Relaxed structures from a DFT study of MoI3 adsorbed on Si-terminated Mo5Si3(110)

They can include metastable forms and reference structures, such as a clean host or a free molecule. Learned potentials proposed many of the starting structures, and made any amorphous part.

A slab (I3Mo31Si24), relaxed in rev-vdW-DF2 with the first 21 atoms held:
58
Lattice="10.0396 0 0 -0.743 10.012 0 0 0 22.5" pbc="T T F"
Si 9.141 0.834 6
Si 7.344 2.503 6
Si 5.547 4.172 6
Si 3.75 5.84 6
Si 1.953 7.509 6
Si 0.156 9.178 6
Mo 6.842 0.161 7.01
Mo 1.4 1.508 7.01
Mo 3.248 3.498 7.01
Mo 7.846 4.845 7.01
Mo -0.346 6.835 7.01
Mo 4.251 8.183 7.01
Si 4.121 0.834 7.129
Si 0.527 4.172 7.129
Si 6.973 7.509 7.129
Mo 8.93 2.409 8.058
Mo 5.758 2.597 8.058
Mo 5.335 5.746 8.058
Mo 2.164 5.935 8.058
Mo 1.741 9.083 8.058
Mo 8.61 9.272 8.058
Mo 5.005 0.011 9.408
Si 0.772 0.828 9.383
Si 7.463 0.829 9.37
Mo 3.228 1.655 9.435
Mo 1.417 3.336 9.431
Si 3.853 4.179 9.413
Si 7.213 4.169 9.383
Mo 9.667 4.997 9.431
Mo 7.857 6.679 9.435
Si 0.288 7.489 9.413
Si 3.624 7.507 9.375
Mo 6.087 8.329 9.408
Mo 8.907 2.384 10.745
Mo 5.715 2.605 10.729
Mo 8.621 9.23 10.729
Mo 5.37 5.73 10.757
Mo 2.185 5.957 10.752
Mo 1.723 9.116 10.757
Mo 6.843 0.161 11.714
Si 0.488 4.13 11.699
Mo 4.265 8.197 11.714
Si 4.169 0.794 11.782
Mo 1.397 1.486 11.816
Mo 7.825 4.84 11.816
Si 6.929 7.554 11.782
Mo 3.22 3.468 11.889
Mo -0.373 6.805 11.889
Si 9.106 0.794 12.771
Si 7.306 2.465 12.771
Si 5.542 4.145 12.816
Si 3.84 5.932 12.843
Si 2.037 7.605 12.842
Si 0.129 9.171 12.816
Mo 1.583 5.308 13.537
I 2.214 2.572 14.326
I 8.846 5.736 14.326
I 2.214 5.991 16.146

A slab (I3Mo31Si24), relaxed in rev-vdW-DF2 with the first 21 atoms held:
58
Lattice="10.0396 0 0 -0.743 10.012 0 0 0 22.5" pbc="T T F"
Si 9.141 0.834 6
Si 7.344 2.503 6
Si 5.547 4.172 6
Si 3.75 5.84 6
Si 1.953 7.509 6
Si 0.156 9.178 6
Mo 6.842 0.161 7.01
Mo 1.4 1.508 7.01
Mo 3.248 3.498 7.01
Mo 7.846 4.845 7.01
Mo -0.346 6.835 7.01
Mo 4.251 8.183 7.01
Si 4.121 0.834 7.129
Si 0.527 4.172 7.129
Si 6.973 7.509 7.129
Mo 8.93 2.409 8.058
Mo 5.758 2.597 8.058
Mo 5.335 5.746 8.058
Mo 2.164 5.935 8.058
Mo 1.741 9.083 8.058
Mo 8.61 9.272 8.058
Si 0.768 0.832 9.383
Si 7.447 0.841 9.413
Mo 3.222 1.66 9.43
Mo 1.411 3.342 9.435
Si 3.883 4.151 9.413
Si 7.219 4.17 9.375
Mo -0.359 4.992 9.409
Mo 7.856 6.686 9.409
Si 0.275 7.504 9.37
Si 3.624 7.502 9.383
Mo 6.08 8.329 9.435
Mo 4.268 10.011 9.431
Mo 2.176 5.893 10.729
Mo 1.718 9.059 10.745
Mo 8.567 9.28 10.729
Mo 8.964 2.393 10.757
Mo 5.78 2.62 10.752
Mo 5.317 5.779 10.757
Si 4.082 0.792 11.699
Mo 7.859 4.859 11.714
Mo -0.346 6.836 11.715
Mo 1.379 1.503 11.816
Si 0.484 4.217 11.782
Si 7.021 7.469 11.783
Mo 4.247 8.161 11.816
Mo 6.814 0.132 11.889
Mo 3.219 3.469 11.888
Si 9.136 0.808 12.816
Si 7.435 2.594 12.844
Si 5.63 4.268 12.843
Si 3.724 5.834 12.816
Si 1.917 7.469 12.771
Si 0.117 9.14 12.771
Mo 5.177 1.97 13.536
I 2.402 2.399 14.325
I 5.066 9.246 14.326
I 5.808 2.65 16.145
